Relaxed structures: Fddd TiSi2(111) on I4/mmm TiGa3(001)

5 cells of TiSi2(111) on 8 of TiGa3(001), with [2-1-1] along [100]; the film is strained by +2.0% and −1.9% in the plane and +0.2% along its normal. The learned potential PET-MAD placed the film on the substrate, for up to three pairs of terminations. DFT then relaxed up to 6 Å on each side of the interface, with the rest of the substrate held and the rest of the film rigid, and the same atoms of each slab alone.

The interface (72 Ga, 80 Si and 64 Ti atoms), relaxed in r2SCAN+rVV10:
216
Lattice="-7.5015 0 0 -3.7507 -15.003 0 0 0 40.32" pbc="T T F"
Ga -9.377 -15 6.942
Ga -5.626 -15 6.942
Ga -7.499 -13.124 6.948
Ga -3.749 -13.124 6.948
Ga -9.377 -11.249 6.942
Ga -5.626 -11.249 6.942
Ga -7.499 -9.374 6.948
Ga -3.749 -9.374 6.948
Ga -5.626 -7.499 6.942
Ga -1.876 -7.499 6.942
Ga -7.499 -5.623 6.948
Ga -3.749 -5.623 6.948
Ga -5.626 -3.748 6.942
Ga -1.876 -3.748 6.942
Ga -7.499 -1.872 6.948
Ga -3.749 -1.872 6.948
Ga -9.373 -13.131 9.074
Ga -5.622 -13.131 9.074
Ga -9.373 -9.38 9.074
Ga -5.622 -9.38 9.074
Ga -5.622 -5.63 9.074
Ga -1.871 -5.63 9.074
Ga -5.622 -1.879 9.074
Ga -1.871 -1.879 9.074
Ti -7.5 -11.258 9.187
Ti -3.75 -11.258 9.187
Ti -7.5 -7.507 9.187
Ti -3.75 -7.507 9.187
Ti -7.5 -3.756 9.187
Ti -3.75 -3.756 9.187
Ti -7.5 -0.005 9.187
Ti -3.75 -0.005 9.187
Ga -7.499 -13.126 11.286
Ga -3.748 -13.126 11.286
Ga -9.376 -11.251 11.286
Ga -5.626 -11.251 11.286
Ga -7.499 -9.376 11.286
Ga -3.748 -9.376 11.286
Ga -5.626 -7.5 11.286
Ga -1.875 -7.5 11.286
Ga -7.499 -5.625 11.286
Ga -3.748 -5.625 11.286
Ga -5.626 -3.749 11.286
Ga -1.875 -3.749 11.286
Ga -7.499 -1.874 11.286
Ga -3.748 -1.874 11.286
Ga -5.626 0.001 11.286
Ga -1.875 0.001 11.286
Ga -11.247 -14.985 13.448
Ga -7.506 -7.51 13.436
Ga -3.755 -7.513 13.44
Ga -7.491 -3.753 13.411
Ga -3.766 -3.753 13.416
Ga -7.505 -14.983 13.469
Ti -9.374 -13.121 13.51
Ti -5.625 -13.122 13.5
Ga -7.507 -11.26 13.49
Ga -3.747 -11.256 13.463
Ti -9.376 -9.384 13.47
Ti -5.633 -9.388 13.468
Ti -5.625 -5.631 13.469
Ti -1.882 -5.633 13.454
Ti -5.626 -1.865 13.493
Ti -1.878 -1.863 13.473
Ga -1.873 -3.851 15.487
Ga -5.607 -14.881 15.61
Ga -5.63 -11.256 15.632
Ga -9.384 -7.567 15.587
Ga -5.637 -7.495 15.577
Ga -7.467 -5.664 15.635
Ga -3.798 -5.656 15.632
Ga -7.389 -1.877 15.585
Ga -3.855 -1.876 15.585
Ga -9.371 -14.923 15.661
Ga -3.737 -13.071 15.731
Ga -9.39 -11.215 15.685
Ga -7.531 -9.374 15.654
Ga -3.74 -9.365 15.659
Ga -5.645 -3.824 15.66
Ga -7.5 -13.09 15.77
Ga -1.879 -1.965 17.141
Ga -1.86 -5.696 17.53
Ga -5.632 -9.285 17.652
Ti -3.745 -11.117 17.832
Ti -7.55 -7.555 17.815
Ti -3.786 -7.484 17.782
Ti -3.733 -3.904 17.835
Ti -7.564 -3.816 17.845
Ga -5.584 -1.924 17.768
Ti -3.892 -14.972 17.901
Ti -7.578 -11.091 17.87
Ga -9.389 -12.999 17.991
Ti -3.487 -0.008 17.956
Ga -5.617 -12.913 18.135
Ga -5.688 -5.771 18.069
Ga -9.415 -9.31 18.278
Si -5.45 -0.004 19.327
Si -1.526 -1.613 19.462
Si -5.658 -10.766 19.583
Si -1.996 -7.189 19.596
Si -5.697 -3.934 19.598
Si -5.768 -7.779 19.801
Si -1.964 -4.538 19.783
Si -9.577 -11.164 19.984
Si -5.817 -14.236 20.217
Ti -3.609 -9.115 20.43
Ti -7.344 -5.893 20.443
Ti -7.351 -12.278 20.503
Ti -3.537 -2.822 20.543
Ti -7.322 -0.039 20.771
Si -5.81 -1.933 20.86
Ti -8.048 -9.13 21.07
Ti -4.234 -6.038 21.087
Ti -4.352 -12.15 21.326
Ti -8.029 -3.068 21.392
Ti -4.264 -0.053 21.532
Si -9.533 -13.05 21.753
Si -5.715 -9.995 21.838
Si -1.952 -7.091 21.906
Si -1.981 -1.048 21.899
Si -5.783 -4.209 21.958
Si -6.523 -7.088 22.55
Si -2.764 -10.124 22.567
Si -2.783 -4.073 22.633
Si -6.547 -13.089 22.71
Si -8.034 -11.1 22.907
Si -4.287 -8.087 22.863
Si -8.08 -5.117 22.939
Si -6.524 -0.977 22.927
Si -4.283 -2.111 23.022
Si -4.341 -14.055 23.055
Si -8.828 -14.12 23.932
Si -5.074 -11.195 23.878
Si -8.795 -8.213 23.922
Si -5.019 -5.185 23.997
Si -1.313 -2.176 23.952
Ti -10.251 -12.085 24.217
Ti -6.477 -9.095 24.188
Ti -2.732 -6.13 24.193
Ti -6.5 -3.145 24.241
Ti -2.777 -0.119 24.251
Ti -7.281 -12.189 25.159
Ti -3.531 -9.189 25.159
Ti -7.281 -6.188 25.159
Ti -3.531 -3.188 25.159
Ti -7.281 -0.187 25.159
Si -4.968 -13.141 25.488
Si -8.719 -10.14 25.488
Si -4.968 -7.139 25.488
Si -1.217 -4.139 25.488
Si -4.968 -1.138 25.488
Si -9.486 -13.182 26.415
Si -5.736 -10.181 26.415
Si -1.985 -7.181 26.415
Si -5.736 -4.18 26.415
Si -1.985 -1.18 26.415
Si -7.271 -14.227 26.697
Si -3.52 -11.227 26.697
Si -7.271 -8.226 26.697
Si -3.52 -5.225 26.697
Si -7.271 -2.225 26.697
Si -4.289 -14.268 27.619
Si -8.04 -11.268 27.619
Si -4.289 -8.267 27.619
Si -8.04 -5.266 27.619
Si -4.289 -2.266 27.619
Ti -5.728 -12.22 27.953
Ti -9.479 -9.219 27.953
Ti -5.728 -6.218 27.953
Ti -1.977 -3.218 27.953
Ti -5.728 -0.217 27.953
Ti -10.256 -12.29 28.857
Ti -6.505 -9.29 28.857
Ti -2.755 -6.289 28.857
Ti -6.505 -3.289 28.857
Ti -2.755 -0.288 28.857
Si -7.945 -13.194 29.17
Si -4.194 -10.194 29.17
Si -7.945 -7.193 29.17
Si -4.194 -4.193 29.17
Si -0.444 -1.192 29.17
Si -4.948 -13.301 30.145
Si -8.699 -10.3 30.145
Si -4.948 -7.3 30.145
Si -1.198 -4.299 30.145
Si -4.948 -1.298 30.145
Si -10.211 -14.334 30.417
Si -6.461 -11.334 30.417
Si -2.71 -8.333 30.417
Si -6.46 -5.332 30.417
Si -2.71 -2.332 30.417
Si -7.251 -14.4 31.142
Si -3.5 -11.4 31.142
Si -7.251 -8.399 31.142
Si -3.5 -5.399 31.142
Si -7.251 -2.398 31.142
Ti -8.66 -12.334 31.774
Ti -4.909 -9.333 31.774
Ti -8.66 -6.333 31.774
Ti -4.909 -3.332 31.774
Ti -1.158 -0.331 31.774
Ti -5.666 -12.426 32.561
Ti -9.417 -9.425 32.561
Ti -5.666 -6.425 32.561
Ti -1.916 -3.424 32.561
Ti -5.666 -0.423 32.561
Si -3.393 -13.488 32.909
Si -7.144 -10.488 32.909
Si -3.393 -7.487 32.909
Si -7.144 -4.487 32.909
Si -3.393 -1.486 32.909
Si -7.281 -14.169 33.47
Si -3.531 -11.168 33.47
Si -7.281 -8.168 33.47
Si -3.531 -5.167 33.47
Si -7.281 -2.166 33.47

The strained slab of Fddd TiSi2(111) alone (80 Si and 40 Ti atoms), relaxed in r2SCAN+rVV10:
120
Lattice="-7.5015 0 0 -3.7507 -15.003 0 0 0 26.88" pbc="T T F"
Si -9.489 -13.209 6.465
Si -5.738 -10.208 6.465
Si -1.987 -7.208 6.465
Si -5.738 -4.207 6.465
Si -1.987 -1.206 6.465
Si -5.867 -13.902 7.08
Si -9.618 -10.901 7.08
Si -5.867 -7.901 7.08
Si -2.117 -4.9 7.08
Si -5.867 -1.899 7.08
Ti -11.079 -14.95 7.41
Ti -7.329 -11.95 7.41
Ti -3.578 -8.949 7.41
Ti -7.329 -5.949 7.41
Ti -3.578 -2.948 7.41
Ti -4.317 -12.055 8.189
Ti -8.068 -9.055 8.189
Ti -4.317 -6.054 8.189
Ti -8.068 -3.053 8.189
Ti -4.317 -0.053 8.189
Si -9.514 -13.019 8.806
Si -5.763 -10.018 8.806
Si -2.012 -7.018 8.806
Si -5.763 -4.017 8.806
Si -2.012 -1.017 8.806
Si -6.535 -13.059 9.55
Si -2.784 -10.058 9.55
Si -6.535 -7.058 9.55
Si -2.784 -4.057 9.55
Si -6.535 -1.057 9.55
Si -4.308 -14.075 9.844
Si -8.058 -11.075 9.844
Si -4.308 -8.074 9.844
Si -8.058 -5.073 9.844
Si -4.308 -2.073 9.844
Si -8.808 -14.172 10.813
Si -5.058 -11.171 10.813
Si -8.808 -8.171 10.813
Si -5.058 -5.17 10.813
Si -1.307 -2.17 10.813
Ti -10.24 -12.086 11.111
Ti -6.489 -9.085 11.111
Ti -2.738 -6.085 11.111
Ti -6.489 -3.084 11.111
Ti -2.738 -0.083 11.111
Ti -7.284 -12.176 12.044
Ti -3.533 -9.175 12.044
Ti -7.284 -6.175 12.044
Ti -3.533 -3.174 12.044
Ti -7.284 -0.173 12.044
Si -4.971 -13.127 12.373
Si -8.721 -10.126 12.373
Si -4.971 -7.126 12.373
Si -1.22 -4.125 12.373
Si -4.971 -1.125 12.373
Si -9.489 -13.168 13.299
Si -5.738 -10.168 13.299
Si -1.988 -7.167 13.299
Si -5.738 -4.167 13.299
Si -1.988 -1.166 13.299
Si -7.273 -14.213 13.581
Si -3.523 -11.213 13.581
Si -7.273 -8.212 13.581
Si -3.523 -5.212 13.581
Si -7.273 -2.211 13.581
Si -4.292 -14.255 14.504
Si -8.042 -11.254 14.504
Si -4.291 -8.253 14.504
Si -8.042 -5.253 14.504
Si -4.292 -2.252 14.504
Ti -5.731 -12.206 14.837
Ti -9.482 -9.205 14.837
Ti -5.731 -6.205 14.837
Ti -1.98 -3.204 14.837
Ti -5.731 -0.203 14.837
Ti -10.259 -12.277 15.741
Ti -6.508 -9.276 15.741
Ti -2.757 -6.276 15.741
Ti -6.508 -3.275 15.741
Ti -2.757 -0.274 15.741
Si -7.948 -13.181 16.055
Si -4.197 -10.18 16.055
Si -7.948 -7.179 16.055
Si -4.197 -4.179 16.055
Si -0.446 -1.178 16.055
Si -4.951 -13.287 17.029
Si -8.702 -10.286 17.029
Si -4.951 -7.286 17.029
Si -1.2 -4.285 17.029
Si -4.951 -1.285 17.029
Si -10.214 -14.32 17.302
Si -6.463 -11.32 17.302
Si -2.712 -8.319 17.302
Si -6.463 -5.319 17.302
Si -2.712 -2.318 17.302
Si -7.254 -14.387 18.026
Si -3.503 -11.386 18.026
Si -7.254 -8.385 18.026
Si -3.503 -5.385 18.026
Si -7.254 -2.384 18.026
Ti -8.663 -12.32 18.658
Ti -4.912 -9.319 18.658
Ti -8.663 -6.319 18.658
Ti -4.912 -3.318 18.658
Ti -1.161 -0.318 18.658
Ti -5.669 -12.412 19.446
Ti -9.42 -9.412 19.446
Ti -5.669 -6.411 19.446
Ti -1.918 -3.41 19.446
Ti -5.669 -0.41 19.446
Si -3.396 -13.475 19.793
Si -7.146 -10.474 19.793
Si -3.396 -7.473 19.793
Si -7.146 -4.473 19.793
Si -3.396 -1.472 19.793
Si -7.284 -14.155 20.354
Si -3.533 -11.155 20.354
Si -7.284 -8.154 20.354
Si -3.533 -5.153 20.354
Si -7.284 -2.153 20.354

The interface (72 Ga, 80 Si and 64 Ti atoms), relaxed in r2SCAN+rVV10:
216
Lattice="-7.5015 0 0 -3.7507 -15.003 0 0 0 40.32" pbc="T T F"
Ga -7.497 -11.268 6.819
Ga -3.746 -11.268 6.819
Ga -7.497 -7.517 6.819
Ga -3.746 -7.517 6.819
Ga -7.497 -3.766 6.819
Ga -3.746 -3.766 6.819
Ga -7.497 -0.015 6.819
Ga -3.746 -0.015 6.819
Ti -9.373 -13.139 7.136
Ti -5.622 -13.139 7.136
Ti -9.373 -9.388 7.136
Ti -5.622 -9.388 7.136
Ti -5.622 -5.638 7.136
Ti -1.871 -5.638 7.136
Ti -5.622 -1.887 7.136
Ti -1.871 -1.887 7.136
Ga -7.498 -13.131 9.229
Ga -3.748 -13.131 9.229
Ga -9.371 -11.256 9.227
Ga -5.62 -11.256 9.227
Ga -7.498 -9.38 9.229
Ga -3.748 -9.38 9.229
Ga -9.371 -7.505 9.227
Ga -5.62 -7.505 9.227
Ga -7.498 -5.629 9.229
Ga -3.748 -5.629 9.229
Ga -5.62 -3.755 9.227
Ga -1.869 -3.755 9.227
Ga -7.498 -1.879 9.229
Ga -3.748 -1.879 9.229
Ga -5.62 -0.004 9.227
Ga -1.869 -0.004 9.227
Ga -9.374 -13.132 11.36
Ga -5.623 -13.132 11.36
Ga -9.374 -9.381 11.36
Ga -5.623 -9.381 11.36
Ga -5.623 -5.63 11.36
Ga -1.873 -5.63 11.36
Ga -5.623 -1.879 11.36
Ga -1.873 -1.879 11.36
Ti -7.501 -11.256 11.477
Ti -3.75 -11.256 11.477
Ti -7.501 -7.505 11.477
Ti -3.75 -7.505 11.477
Ti -7.501 -3.755 11.477
Ti -3.75 -3.755 11.477
Ti -7.501 -0.004 11.477
Ti -3.75 -0.004 11.477
Ga -7.502 -13.14 13.611
Ga -3.745 -13.132 13.614
Ga -9.377 -11.254 13.618
Ga -5.606 -11.264 13.618
Ga -7.486 -9.366 13.624
Ga -3.75 -9.385 13.617
Ga -9.365 -7.507 13.619
Ga -5.634 -7.492 13.623
Ga -7.518 -5.63 13.621
Ga -3.755 -5.619 13.607
Ga -5.649 -3.759 13.616
Ga -1.89 -3.749 13.617
Ga -7.51 -1.885 13.606
Ga -3.772 -1.882 13.605
Ga -5.625 -0.011 13.613
Ga -1.9 -0.006 13.618
Ga -7.476 -11.262 15.647
Ga -3.743 -7.496 15.648
Ga -3.725 -11.263 15.742
Ga -7.522 -3.756 15.722
Ga -3.788 -3.756 15.708
Ga -3.769 -0.018 15.747
Ga -0.013 -0.011 15.669
Ti -5.614 -13.12 15.814
Ti -9.333 -9.344 15.807
Ga -7.479 -7.491 15.776
Ti -5.658 -5.592 15.844
Ti -5.658 -1.89 15.834
Ti -1.927 -1.897 15.819
Ti -9.385 -13.161 15.877
Ti -5.599 -9.4 15.898
Ti -1.89 -5.627 15.86
Ga -9.272 -11.224 17.7
Ga -1.836 -0.037 17.691
Ga -5.555 -7.43 17.782
Ga -3.797 -5.659 17.839
Ga -7.633 -1.905 17.817
Ga -7.57 -13.162 17.876
Ga -3.724 -9.353 17.862
Ga -9.361 -7.526 17.935
Ga -1.91 -3.707 17.879
Ga -5.59 -11.341 18.002
Ga -7.444 -9.424 17.987
Ga -7.599 -5.58 18.022
Ga -5.655 -3.768 17.952
Ga -3.823 -1.852 18.014
Ga -5.667 -0.048 17.956
Ga -3.74 -13.159 18.098
Si -6.181 -13.918 19.767
Si -2.776 -10.832 19.821
Si -6.657 -7.873 19.858
Si -2.894 -4.768 19.921
Si -6.385 -1.791 19.866
Si -2.865 -8.495 20.275
Si -10.333 -14.324 20.403
Si -6.615 -11.494 20.443
Si -2.861 -2.38 20.372
Si -6.626 -5.509 20.476
Ti -8.099 -3.557 20.507
Ti -4.331 -0.429 20.611
Ti -4.406 -6.624 20.702
Ti -4.363 -12.481 20.77
Ti -8.137 -9.606 20.791
Ti -5.085 -3.567 21.446
Ti -8.879 -6.594 21.467
Ti -8.85 -12.489 21.614
Ti -5.114 -9.535 21.577
Ti -1.316 -0.543 21.552
Si -6.573 -13.523 22.09
Si -2.832 -10.517 22.17
Si -6.575 -7.545 22.179
Si -2.814 -4.597 22.21
Si -6.498 -1.499 22.158
Si -7.354 -4.54 22.833
Si -3.576 -1.528 22.836
Si -3.582 -13.533 22.92
Si -7.329 -10.548 22.942
Si -3.598 -7.558 22.887
Si -1.346 -2.569 23.147
Si -8.841 -14.55 23.168
Si -5.103 -11.558 23.195
Si -8.873 -8.567 23.18
Si -5.129 -5.569 23.161
Si -5.855 -14.669 24.12
Si -5.857 -2.693 24.136
Si -9.623 -11.666 24.163
Si -5.878 -8.678 24.171
Si -2.11 -5.689 24.191
Ti -7.303 -12.606 24.446
Ti -7.297 -6.573 24.44
Ti -3.538 -3.585 24.412
Ti -7.295 -0.608 24.419
Ti -3.557 -9.585 24.458
Ti -4.332 -12.678 25.365
Ti -8.083 -9.677 25.365
Ti -4.332 -6.676 25.365
Ti -8.083 -3.676 25.365
Ti -4.333 -0.675 25.365
Si -9.521 -13.629 25.693
Si -5.77 -10.628 25.693
Si -2.019 -7.628 25.693
Si -5.77 -4.627 25.693
Si -2.019 -1.627 25.693
Si -6.538 -13.67 26.62
Si -2.787 -10.67 26.62
Si -6.538 -7.669 26.62
Si -2.787 -4.668 26.62
Si -6.538 -1.668 26.62
Si -4.322 -14.715 26.902
Si -8.073 -11.715 26.902
Si -4.322 -8.714 26.902
Si -8.073 -5.713 26.902
Si -4.322 -2.713 26.902
Si -8.841 -14.756 27.824
Si -5.091 -11.756 27.824
Si -8.841 -8.755 27.824
Si -5.091 -5.755 27.824
Si -1.34 -2.754 27.824
Ti -10.281 -12.708 28.158
Ti -6.53 -9.707 28.158
Ti -2.779 -6.707 28.158
Ti -6.53 -3.706 28.158
Ti -2.779 -0.705 28.158
Ti -7.307 -12.779 29.062
Ti -3.557 -9.778 29.062
Ti -7.307 -6.777 29.062
Ti -3.557 -3.777 29.062
Ti -7.307 -0.776 29.062
Si -4.997 -13.682 29.375
Si -8.747 -10.682 29.375
Si -4.997 -7.681 29.375
Si -1.246 -4.681 29.375
Si -4.997 -1.68 29.375
Si -9.501 -13.789 30.35
Si -5.75 -10.788 30.35
Si -2 -7.788 30.35
Si -5.75 -4.787 30.35
Si -2 -1.786 30.35
Si -7.263 -14.822 30.622
Si -3.512 -11.822 30.622
Si -7.263 -8.821 30.622
Si -3.512 -5.821 30.622
Si -7.263 -2.82 30.622
Si -4.302 -14.889 31.347
Si -8.053 -11.888 31.347
Si -4.302 -8.887 31.347
Si -8.053 -5.887 31.347
Si -4.302 -2.886 31.347
Ti -5.711 -12.822 31.979
Ti -9.462 -9.821 31.979
Ti -5.711 -6.821 31.979
Ti -1.96 -3.82 31.979
Ti -5.711 -0.82 31.979
Ti -10.219 -12.914 32.766
Ti -6.468 -9.913 32.766
Ti -2.718 -6.913 32.766
Ti -6.468 -3.912 32.766
Ti -2.718 -0.912 32.766
Si -7.946 -13.976 33.114
Si -4.195 -10.976 33.114
Si -7.946 -7.975 33.114
Si -4.195 -4.975 33.114
Si -7.946 -1.974 33.114
Si -4.333 -14.657 33.675
Si -8.083 -11.656 33.675
Si -4.333 -8.656 33.675
Si -8.083 -5.655 33.675
Si -4.333 -2.655 33.675
